Relaxed structures from a DFT study of trisilylamine adsorbed on Ru(0001), with a quarter layer of O in hcp hollows (2×2)

They can include metastable forms and reference structures, such as a clean host or a free molecule. Learned potentials proposed many of the starting structures, and made any amorphous part.

A slab (H9NO4Ru64Si3), relaxed in r2SCAN+rVV10 with the first 32 atoms held:
81
Lattice="10.788 0 0 -5.394 9.3427 0 0 0 28" pbc="T T F"
Ru 0 1.557 5
Ru 2.697 1.557 5
Ru 5.394 1.557 5
Ru 8.091 1.557 5
Ru -1.349 3.893 5
Ru 1.349 3.893 5
Ru 4.045 3.893 5
Ru 6.743 3.893 5
Ru -2.697 6.229 5
Ru 0 6.229 5
Ru 2.697 6.229 5
Ru 5.394 6.229 5
Ru -4.045 8.564 5
Ru -1.349 8.564 5
Ru 1.349 8.564 5
Ru 4.045 8.564 5
Ru 1.349 0.779 7.126
Ru 4.045 0.779 7.126
Ru 6.743 0.779 7.126
Ru 9.44 0.779 7.126
Ru 0 3.114 7.126
Ru 2.697 3.114 7.126
Ru 5.394 3.114 7.126
Ru 8.091 3.114 7.126
Ru -1.349 5.45 7.126
Ru 1.349 5.45 7.126
Ru 4.045 5.45 7.126
Ru 6.743 5.45 7.126
Ru -2.697 7.786 7.126
Ru 0 7.786 7.126
Ru 2.697 7.786 7.126
Ru 5.394 7.786 7.126
Ru 0.006 1.554 9.208
Ru 5.4 1.568 9.235
Ru 4.074 3.909 9.23
Ru 6.715 3.908 9.228
Ru -2.703 6.219 9.234
Ru 2.714 6.219 9.239
Ru 5.394 6.196 9.23
Ru 2.692 1.536 9.27
Ru 8.103 1.536 9.273
Ru -1.324 3.894 9.272
Ru 1.334 3.893 9.272
Ru 0.004 6.202 9.255
Ru -4.03 8.58 9.27
Ru -1.363 8.573 9.253
Ru 1.374 8.574 9.255
Ru 4.038 8.577 9.273
Ru 3.968 0.715 11.333
Ru 6.834 0.708 11.342
Ru 5.393 3.111 11.331
Ru -1.242 5.407 11.342
Ru 1.261 5.409 11.334
Ru 6.748 5.454 11.328
Ru 0.004 7.784 11.252
Ru -2.68 7.885 11.334
Ru 2.689 7.882 11.334
Ru 1.433 0.73 11.363
Ru 9.365 0.733 11.362
Ru 2.696 3.107 11.42
Ru 8.095 3.112 11.409
Ru 0.002 3.202 11.362
Ru 4.089 5.425 11.361
Ru 5.401 7.789 11.419
O 5.399 1.417 12.484
O 0.006 1.554 12.487
O -2.573 6.295 12.484
O 2.595 6.287 12.479
H 2.207 2.806 12.945
H 5.414 8.359 12.946
H 8.558 2.847 12.951
N 5.32 4.707 13.345
Si 6.949 3.771 13.508
Si 3.749 3.75 13.556
Si 5.367 6.549 13.552
H 6.544 2.618 14.343
H 7.742 4.702 14.342
H 4.174 2.595 14.379
H 2.921 4.658 14.383
H 4.168 6.812 14.38
H 6.58 6.756 14.376

A slab (H9NO4Ru64Si3), relaxed in r2SCAN+rVV10 with the first 32 atoms held:
81
Lattice="10.788 0 0 -5.394 9.3427 0 0 0 28" pbc="T T F"
Ru 0 1.557 5
Ru 2.697 1.557 5
Ru 5.394 1.557 5
Ru 8.091 1.557 5
Ru -1.349 3.893 5
Ru 1.349 3.893 5
Ru 4.045 3.893 5
Ru 6.743 3.893 5
Ru -2.697 6.229 5
Ru 0 6.229 5
Ru 2.697 6.229 5
Ru 5.394 6.229 5
Ru -4.045 8.564 5
Ru -1.349 8.564 5
Ru 1.349 8.564 5
Ru 4.045 8.564 5
Ru 1.349 0.779 7.126
Ru 4.045 0.779 7.126
Ru 6.743 0.779 7.126
Ru 9.44 0.779 7.126
Ru 0 3.114 7.126
Ru 2.697 3.114 7.126
Ru 5.394 3.114 7.126
Ru 8.091 3.114 7.126
Ru -1.349 5.45 7.126
Ru 1.349 5.45 7.126
Ru 4.045 5.45 7.126
Ru 6.743 5.45 7.126
Ru -2.697 7.786 7.126
Ru 0 7.786 7.126
Ru 2.697 7.786 7.126
Ru 5.394 7.786 7.126
Ru 0.007 1.556 9.215
Ru 5.401 1.555 9.217
Ru -2.692 6.222 9.213
Ru 2.705 6.222 9.213
Ru 2.706 1.528 9.27
Ru 8.092 1.528 9.27
Ru -1.321 3.908 9.264
Ru 1.325 3.912 9.262
Ru 4.072 3.897 9.288
Ru 6.719 3.9 9.284
Ru 0.005 6.205 9.265
Ru 5.398 6.194 9.279
Ru -4.018 8.571 9.265
Ru -1.372 8.581 9.268
Ru 1.376 8.578 9.271
Ru 4.022 8.574 9.263
Ru 1.437 0.71 11.34
Ru 9.361 0.715 11.338
Ru 2.666 3.115 11.323
Ru 8.121 3.116 11.326
Ru 0.002 3.216 11.333
Ru -1.262 5.429 11.342
Ru 1.271 5.432 11.343
Ru 0 7.79 11.263
Ru 5.394 7.785 11.263
Ru 3.975 0.728 11.362
Ru 6.82 0.724 11.364
Ru 5.395 3.195 11.37
Ru 4.134 5.403 11.365
Ru 6.664 5.408 11.363
Ru -2.698 7.872 11.358
Ru 2.698 7.874 11.359
O 0.007 1.532 12.473
O 5.4 1.546 12.503
O -2.695 6.229 12.494
O 2.71 6.231 12.493
H 2.505 3.274 13.133
H 8.251 3.303 13.125
Si -1.586 2.923 14.311
Si 1.557 2.916 14.327
N -0.013 3.654 14.388
H 1.555 1.458 14.527
H 9.202 1.464 14.495
H 1.216 5.994 14.548
H -1.226 6.003 14.555
Si -0.006 5.312 15.025
H 2.36 3.6 15.374
H 8.395 3.596 15.362
H -0.002 5.261 16.509

A slab (H9NO4Ru64Si3), relaxed in r2SCAN+rVV10 with the first 32 atoms held:
81
Lattice="10.788 0 0 -5.394 9.3427 0 0 0 28" pbc="T T F"
Ru 0 1.557 5
Ru 2.697 1.557 5
Ru 5.394 1.557 5
Ru 8.091 1.557 5
Ru -1.349 3.893 5
Ru 1.349 3.893 5
Ru 4.045 3.893 5
Ru 6.743 3.893 5
Ru -2.697 6.229 5
Ru 0 6.229 5
Ru 2.697 6.229 5
Ru 5.394 6.229 5
Ru -4.045 8.564 5
Ru -1.349 8.564 5
Ru 1.349 8.564 5
Ru 4.045 8.564 5
Ru 1.349 0.779 7.126
Ru 4.045 0.779 7.126
Ru 6.743 0.779 7.126
Ru 9.44 0.779 7.126
Ru 0 3.114 7.126
Ru 2.697 3.114 7.126
Ru 5.394 3.114 7.126
Ru 8.091 3.114 7.126
Ru -1.349 5.45 7.126
Ru 1.349 5.45 7.126
Ru 4.045 5.45 7.126
Ru 6.743 5.45 7.126
Ru -2.697 7.786 7.126
Ru 0 7.786 7.126
Ru 2.697 7.786 7.126
Ru 5.394 7.786 7.126
Ru 2.702 1.529 9.223
Ru 8.074 1.549 9.227
Ru 0.009 1.556 9.235
Ru 5.404 1.557 9.213
Ru 1.33 3.903 9.221
Ru -2.692 6.228 9.225
Ru 2.709 6.229 9.213
Ru 4.033 8.549 9.224
Ru 1.354 8.562 9.245
Ru -1.325 3.901 9.264
Ru 4.093 3.917 9.258
Ru 6.742 3.899 9.273
Ru 0 6.191 9.271
Ru 5.401 6.216 9.277
Ru -4.022 8.572 9.262
Ru -1.376 8.575 9.269
Ru 9.325 0.707 11.243
Ru 4.004 0.732 11.344
Ru 6.767 0.716 11.314
Ru 2.689 3.107 11.282
Ru 1.287 5.432 11.344
Ru -0.006 7.779 11.261
Ru 2.658 7.828 11.309
Ru 1.364 0.817 11.428
Ru 0.045 3.097 11.422
Ru 8.095 3.063 11.374
Ru 5.43 3.183 11.389
Ru -1.296 5.445 11.37
Ru 4.128 5.439 11.391
Ru 6.682 5.412 11.365
Ru -2.674 7.826 11.364
Ru 5.357 7.812 11.374
H 3.864 3.764 12.405
H 2.713 0.002 12.466
O 5.422 1.512 12.512
H 0.011 4.69 12.467
O -2.722 6.21 12.537
O 2.681 6.261 12.51
H 7.796 2.944 13.023
H 5.112 7.605 13.022
N 0.582 1.885 13.203
Si 0.06 0.028 13.326
Si -1.291 2.37 13.323
O 9.259 0.672 13.476
Si 2.088 2.76 13.558
H 2.943 1.859 14.381
H 1.728 3.95 14.381
H -1.292 3.031 14.644
H -4.768 9.035 14.648

A slab (H9NO4Ru64Si3), relaxed in r2SCAN+rVV10 with the first 32 atoms held:
81
Lattice="10.788 0 0 -5.394 9.3427 0 0 0 28" pbc="T T F"
Ru 0 1.557 5
Ru 2.697 1.557 5
Ru 5.394 1.557 5
Ru 8.091 1.557 5
Ru -1.349 3.893 5
Ru 1.349 3.893 5
Ru 4.045 3.893 5
Ru 6.743 3.893 5
Ru -2.697 6.229 5
Ru 0 6.229 5
Ru 2.697 6.229 5
Ru 5.394 6.229 5
Ru -4.045 8.564 5
Ru -1.349 8.564 5
Ru 1.349 8.564 5
Ru 4.045 8.564 5
Ru 1.349 0.779 7.126
Ru 4.045 0.779 7.126
Ru 6.743 0.779 7.126
Ru 9.44 0.779 7.126
Ru 0 3.114 7.126
Ru 2.697 3.114 7.126
Ru 5.394 3.114 7.126
Ru 8.091 3.114 7.126
Ru -1.349 5.45 7.126
Ru 1.349 5.45 7.126
Ru 4.045 5.45 7.126
Ru 6.743 5.45 7.126
Ru -2.697 7.786 7.126
Ru 0 7.786 7.126
Ru 2.697 7.786 7.126
Ru 5.394 7.786 7.126
Ru 0.007 1.559 9.219
Ru 5.394 1.554 9.21
Ru -1.324 3.901 9.248
Ru -2.693 6.221 9.231
Ru 2.702 6.224 9.203
Ru 2.699 1.532 9.271
Ru 8.09 1.523 9.255
Ru 1.335 3.914 9.25
Ru 4.073 3.905 9.26
Ru 6.714 3.902 9.258
Ru 0.016 6.195 9.267
Ru 5.409 6.202 9.258
Ru -4.019 8.577 9.275
Ru -1.369 8.577 9.275
Ru 1.367 8.57 9.258
Ru 4.027 8.578 9.254
Ru 8.085 3.114 11.246
Ru 6.823 0.721 11.346
Ru 9.346 0.722 11.342
Ru -0.058 3.147 11.347
Ru -1.309 5.4 11.342
Ru 0.003 7.774 11.271
Ru 5.391 7.777 11.255
Ru 2.697 7.88 11.337
Ru 1.425 0.718 11.372
Ru 3.975 0.723 11.373
Ru 2.704 3.072 11.41
Ru 5.429 3.186 11.375
Ru 4.135 5.444 11.366
Ru 6.67 5.404 11.356
Ru -2.693 7.878 11.36
Ru 1.255 5.454 11.477
H 1.424 3.805 12.315
H 3.932 3.815 12.404
O -0.059 1.496 12.492
O 5.439 1.514 12.496
O -2.704 6.237 12.497
O 2.798 6.341 12.529
Si 2.564 2.872 13.894
Si 0.718 5.281 13.89
H -0.542 4.547 14.202
H 1.59 1.831 14.309
H 3.877 2.561 14.522
H 0.637 6.641 14.483
N 2.078 4.426 14.566
H 4.596 5.283 14.679
Si 3.32 5.271 15.45
H 2.882 6.664 15.699
H 3.579 4.593 16.744

A slab (H9NO4Ru64Si3), relaxed in rev-vdW-DF2 with the first 32 atoms held:
81
Lattice="10.8452 0 0 -5.4226 9.3922 0 0 0 28.1484" pbc="T T F"
Ru 0 1.565 5.027
Ru 2.711 1.565 5.027
Ru 5.423 1.565 5.027
Ru 8.134 1.565 5.027
Ru -1.356 3.914 5.027
Ru 1.356 3.914 5.027
Ru 4.066 3.914 5.027
Ru 6.779 3.914 5.027
Ru -2.711 6.262 5.027
Ru 0 6.262 5.027
Ru 2.711 6.262 5.027
Ru 5.423 6.262 5.027
Ru -4.066 8.609 5.027
Ru -1.356 8.609 5.027
Ru 1.356 8.609 5.027
Ru 4.066 8.609 5.027
Ru 1.356 0.783 7.164
Ru 4.066 0.783 7.164
Ru 6.779 0.783 7.164
Ru 9.49 0.783 7.164
Ru 0 3.131 7.164
Ru 2.711 3.131 7.164
Ru 5.423 3.131 7.164
Ru 8.134 3.131 7.164
Ru -1.356 5.479 7.164
Ru 1.356 5.479 7.164
Ru 4.066 5.479 7.164
Ru 6.779 5.479 7.164
Ru -2.711 7.827 7.164
Ru 0 7.827 7.164
Ru 2.711 7.827 7.164
Ru 5.423 7.827 7.164
Ru 2.719 1.537 9.318
Ru 8.135 1.537 9.317
Ru 0.007 1.563 9.262
Ru 5.429 1.563 9.268
Ru -1.331 3.928 9.311
Ru 1.333 3.932 9.308
Ru 4.093 3.919 9.335
Ru 6.755 3.921 9.332
Ru 0.005 6.239 9.313
Ru 5.426 6.229 9.326
Ru -2.708 6.256 9.264
Ru 2.72 6.257 9.264
Ru -4.042 8.617 9.314
Ru -1.378 8.625 9.316
Ru 1.382 8.623 9.319
Ru 4.046 8.62 9.311
Ru 0.001 7.83 11.325
Ru 5.423 7.827 11.326
Ru 1.439 0.718 11.402
Ru 3.998 0.734 11.422
Ru 6.855 0.729 11.424
Ru 9.416 0.724 11.4
Ru 2.684 3.131 11.378
Ru 8.161 3.131 11.379
Ru 0.001 3.228 11.383
Ru 5.423 3.209 11.43
Ru 4.153 5.434 11.426
Ru 6.703 5.439 11.424
Ru -1.271 5.455 11.403
Ru 1.28 5.46 11.403
Ru -2.714 7.911 11.419
Ru 2.713 7.913 11.42
O 0.008 1.558 12.547
O 5.429 1.554 12.57
O -2.705 6.26 12.563
O 2.719 6.262 12.562
H 2.428 3.247 13.218
H 8.417 3.251 13.217
Si -1.569 2.919 14.488
Si 1.568 2.914 14.488
N 0.001 3.673 14.589
H 1.537 1.446 14.673
H 9.31 1.451 14.675
H -1.223 6.032 14.674
H 1.236 6.026 14.693
Si 0.001 5.356 15.18
H 2.425 3.584 15.511
H 8.419 3.594 15.508
H -0.008 5.343 16.674

A slab (H9NO4Ru64Si3), relaxed in vdW-DF2 with the first 32 atoms held:
81
Lattice="11.1785 0 0 -5.5893 9.6809 0 0 0 29.0136" pbc="T T F"
Ru 0 1.613 5.181
Ru 2.795 1.613 5.181
Ru 5.589 1.613 5.181
Ru 8.384 1.613 5.181
Ru -1.398 4.034 5.181
Ru 1.398 4.034 5.181
Ru 4.191 4.034 5.181
Ru 6.987 4.034 5.181
Ru -2.795 6.455 5.181
Ru 0 6.455 5.181
Ru 2.795 6.455 5.181
Ru 5.589 6.455 5.181
Ru -4.191 8.874 5.181
Ru -1.398 8.874 5.181
Ru 1.398 8.874 5.181
Ru 4.191 8.874 5.181
Ru 1.398 0.807 7.384
Ru 4.191 0.807 7.384
Ru 6.987 0.807 7.384
Ru 9.782 0.807 7.384
Ru 0 3.227 7.384
Ru 2.795 3.227 7.384
Ru 5.589 3.227 7.384
Ru 8.384 3.227 7.384
Ru -1.398 5.647 7.384
Ru 1.398 5.647 7.384
Ru 4.191 5.647 7.384
Ru 6.987 5.647 7.384
Ru -2.795 8.068 7.384
Ru 0 8.068 7.384
Ru 2.795 8.068 7.384
Ru 5.589 8.068 7.384
Ru 0.006 1.609 9.542
Ru 5.595 1.611 9.543
Ru -2.79 6.451 9.541
Ru 2.801 6.451 9.543
Ru 2.799 1.58 9.61
Ru 8.388 1.577 9.607
Ru -1.365 4.048 9.604
Ru 4.223 4.046 9.611
Ru 1.37 4.05 9.602
Ru 6.955 4.052 9.605
Ru 0.004 6.422 9.607
Ru 5.594 6.42 9.611
Ru -4.16 8.888 9.61
Ru -1.426 8.892 9.606
Ru 1.428 8.888 9.61
Ru 4.164 8.891 9.605
Ru 2.793 3.227 11.669
Ru 8.383 3.228 11.699
Ru -0.002 8.068 11.668
Ru 5.589 8.069 11.67
Ru 7.078 0.74 11.773
Ru 9.698 0.745 11.768
Ru 1.493 0.752 11.785
Ru 4.103 0.757 11.783
Ru 0.01 3.33 11.76
Ru 5.578 3.328 11.772
Ru -1.293 5.6 11.765
Ru 1.311 5.599 11.774
Ru 4.288 5.592 11.781
Ru 6.893 5.607 11.771
Ru -2.796 8.17 11.781
Ru 2.794 8.167 11.779
O -0.003 1.62 12.911
O 5.602 1.611 12.909
O -2.782 6.443 12.906
O 2.799 6.448 12.909
H 8.379 3.305 13.575
H 1.223 3.641 14.903
Si 8.531 3.03 15.08
H 8.762 1.581 15.212
H -0.618 6.488 15.245
H 7.231 3.467 15.623
N -1.329 3.947 15.724
H -2.941 6.04 15.816
H 0.158 1.769 16.023
Si 0.282 3.238 15.974
Si -1.535 5.679 16.082
H 0.796 3.761 17.261
H -1.204 5.916 17.506

A slab (H9NO4Ru64Si3), relaxed in rev-vdW-DF2 with the first 32 atoms held:
81
Lattice="10.8452 0 0 -5.4226 9.3922 0 0 0 28.1484" pbc="T T F"
Ru 0 1.565 5.027
Ru 2.711 1.565 5.027
Ru 5.423 1.565 5.027
Ru 8.134 1.565 5.027
Ru -1.356 3.914 5.027
Ru 1.356 3.914 5.027
Ru 4.066 3.914 5.027
Ru 6.779 3.914 5.027
Ru -2.711 6.262 5.027
Ru 0 6.262 5.027
Ru 2.711 6.262 5.027
Ru 5.423 6.262 5.027
Ru -4.066 8.609 5.027
Ru -1.356 8.609 5.027
Ru 1.356 8.609 5.027
Ru 4.066 8.609 5.027
Ru 1.356 0.783 7.164
Ru 4.066 0.783 7.164
Ru 6.779 0.783 7.164
Ru 9.49 0.783 7.164
Ru 0 3.131 7.164
Ru 2.711 3.131 7.164
Ru 5.423 3.131 7.164
Ru 8.134 3.131 7.164
Ru -1.356 5.479 7.164
Ru 1.356 5.479 7.164
Ru 4.066 5.479 7.164
Ru 6.779 5.479 7.164
Ru -2.711 7.827 7.164
Ru 0 7.827 7.164
Ru 2.711 7.827 7.164
Ru 5.423 7.827 7.164
Ru 2.716 1.539 9.272
Ru 0.008 1.563 9.282
Ru 5.433 1.566 9.261
Ru 8.117 1.558 9.277
Ru -1.334 3.921 9.313
Ru 1.339 3.923 9.271
Ru 4.112 3.937 9.307
Ru 6.779 3.92 9.321
Ru -0.001 6.226 9.318
Ru 5.431 6.25 9.324
Ru -2.707 6.26 9.273
Ru 2.723 6.261 9.261
Ru -4.045 8.617 9.311
Ru -1.381 8.619 9.316
Ru 1.361 8.607 9.294
Ru 4.055 8.594 9.274
Ru 9.375 0.711 11.303
Ru 2.702 3.123 11.343
Ru -0.005 7.821 11.324
Ru 4.029 0.739 11.403
Ru 6.8 0.722 11.375
Ru 8.139 3.08 11.435
Ru 5.459 3.192 11.448
Ru 6.719 5.442 11.425
Ru -1.308 5.476 11.43
Ru 1.298 5.462 11.403
Ru -2.689 7.862 11.424
Ru 2.672 7.865 11.371
Ru 5.387 7.854 11.435
Ru 1.371 0.822 11.477
Ru 0.046 3.111 11.471
Ru 4.145 5.472 11.451
H 2.728 0.003 12.527
H 3.909 3.798 12.46
H 0.012 4.713 12.528
O 5.451 1.519 12.586
O -2.74 6.24 12.609
O 2.695 6.293 12.584
H 7.82 2.971 13.091
H 5.137 7.63 13.09
N 0.591 1.899 13.261
Si 0.069 0.029 13.396
Si -1.295 2.392 13.392
O 9.31 0.679 13.549
Si 2.104 2.778 13.636
H 2.955 1.862 14.463
H 1.731 3.971 14.463
H -1.287 3.059 14.72
H -4.779 9.089 14.726

A slab (H9NO4Ru64Si3), relaxed in vdW-DF2 with the first 32 atoms held:
81
Lattice="11.1785 0 0 -5.5893 9.6809 0 0 0 29.0136" pbc="T T F"
Ru 0 1.613 5.181
Ru 2.795 1.613 5.181
Ru 5.589 1.613 5.181
Ru 8.384 1.613 5.181
Ru -1.398 4.034 5.181
Ru 1.398 4.034 5.181
Ru 4.191 4.034 5.181
Ru 6.987 4.034 5.181
Ru -2.795 6.455 5.181
Ru 0 6.455 5.181
Ru 2.795 6.455 5.181
Ru 5.589 6.455 5.181
Ru -4.191 8.874 5.181
Ru -1.398 8.874 5.181
Ru 1.398 8.874 5.181
Ru 4.191 8.874 5.181
Ru 1.398 0.807 7.384
Ru 4.191 0.807 7.384
Ru 6.987 0.807 7.384
Ru 9.782 0.807 7.384
Ru 0 3.227 7.384
Ru 2.795 3.227 7.384
Ru 5.589 3.227 7.384
Ru 8.384 3.227 7.384
Ru -1.398 5.647 7.384
Ru 1.398 5.647 7.384
Ru 4.191 5.647 7.384
Ru 6.987 5.647 7.384
Ru -2.795 8.068 7.384
Ru 0 8.068 7.384
Ru 2.795 8.068 7.384
Ru 5.589 8.068 7.384
Ru 2.821 1.618 9.544
Ru 5.593 1.616 9.53
Ru 2.805 6.462 9.54
Ru 0.004 1.621 9.57
Ru 8.376 1.611 9.553
Ru -1.355 4.02 9.598
Ru 1.372 4.038 9.558
Ru 4.233 4.068 9.592
Ru 6.972 4.055 9.596
Ru 0.003 6.397 9.607
Ru -2.787 6.46 9.559
Ru 5.583 6.471 9.598
Ru -4.173 8.843 9.572
Ru -1.419 8.882 9.599
Ru 1.405 8.869 9.581
Ru 4.183 8.859 9.58
Ru 7.037 0.735 11.703
Ru 1.494 0.816 11.671
Ru 9.638 0.753 11.658
Ru 2.789 3.215 11.713
Ru 8.351 3.201 11.732
Ru 0.004 8.046 11.686
Ru 2.74 8.121 11.74
Ru 4.133 0.775 11.761
Ru 5.62 3.336 11.774
Ru -1.318 5.609 11.771
Ru 1.307 5.611 11.772
Ru 6.905 5.625 11.758
Ru 4.281 5.651 11.815
Ru -2.795 8.123 11.797
Ru 5.57 8.215 11.941
Ru 0.021 3.106 12.081
H 4 3.938 12.805
H -1.335 8.829 12.803
O 5.649 1.604 12.883
H 0.099 4.739 12.948
O -2.824 6.393 12.929
O 2.761 6.472 12.926
H 5.474 7.372 13.345
H 8.049 3.068 13.502
N 0.958 1.572 13.574
Si 9.6 2.653 13.839
Si -0.033 0.117 13.909
Si 2.364 2.54 14.048
O 9.621 0.949 14.064
H 3.37 1.681 14.727
H 1.943 3.601 15.002
H -1.444 3.289 15.168
H -5.267 9.283 15.251

A slab (O4Ru64), relaxed in r2SCAN+rVV10 with the first 32 atoms held:
68
Lattice="10.788 0 0 -5.394 9.3427 0 0 0 24" pbc="T T F"
Ru 0 1.557 5
Ru 2.697 1.557 5
Ru 5.394 1.557 5
Ru 8.091 1.557 5
Ru -1.349 3.893 5
Ru 1.349 3.893 5
Ru 4.045 3.893 5
Ru 6.743 3.893 5
Ru -2.697 6.229 5
Ru 0 6.229 5
Ru 2.697 6.229 5
Ru 5.394 6.229 5
Ru -4.045 8.564 5
Ru -1.349 8.564 5
Ru 1.349 8.564 5
Ru 4.045 8.564 5
Ru 1.349 0.779 7.126
Ru 4.045 0.779 7.126
Ru 6.743 0.779 7.126
Ru 9.44 0.779 7.126
Ru 0 3.114 7.126
Ru 2.697 3.114 7.126
Ru 5.394 3.114 7.126
Ru 8.091 3.114 7.126
Ru -1.349 5.45 7.126
Ru 1.349 5.45 7.126
Ru 4.045 5.45 7.126
Ru 6.743 5.45 7.126
Ru -2.697 7.786 7.126
Ru 0 7.786 7.126
Ru 2.697 7.786 7.126
Ru 5.394 7.786 7.126
Ru 8.094 1.541 9.247
Ru 0.015 1.56 9.239
Ru 5.385 1.558 9.21
Ru -2.686 6.227 9.206
Ru 2.699 6.211 9.212
Ru 4.031 8.568 9.243
Ru 2.71 1.531 9.255
Ru -1.328 3.901 9.253
Ru 1.331 3.909 9.256
Ru 4.071 3.902 9.278
Ru 6.725 3.901 9.275
Ru 0.009 6.2 9.278
Ru 5.398 6.206 9.279
Ru -4.022 8.567 9.252
Ru -1.372 8.581 9.273
Ru 1.37 8.569 9.272
Ru 9.379 0.744 11.344
Ru 1.375 0.755 11.297
Ru -0.008 3.139 11.298
Ru 2.653 3.087 11.273
Ru 8.132 3.12 11.275
Ru -0.025 7.775 11.277
Ru 5.42 7.821 11.274
Ru 3.968 0.739 11.361
Ru 6.837 0.729 11.388
Ru 5.394 3.195 11.366
Ru -1.259 5.393 11.36
Ru 1.277 5.408 11.36
Ru 4.123 5.407 11.369
Ru 6.663 5.403 11.363
Ru -2.703 7.883 11.361
Ru 2.701 7.888 11.388
O 5.356 1.579 12.5
O -2.689 6.227 12.476
O 2.708 6.18 12.499
O 8.155 0.033 12.78
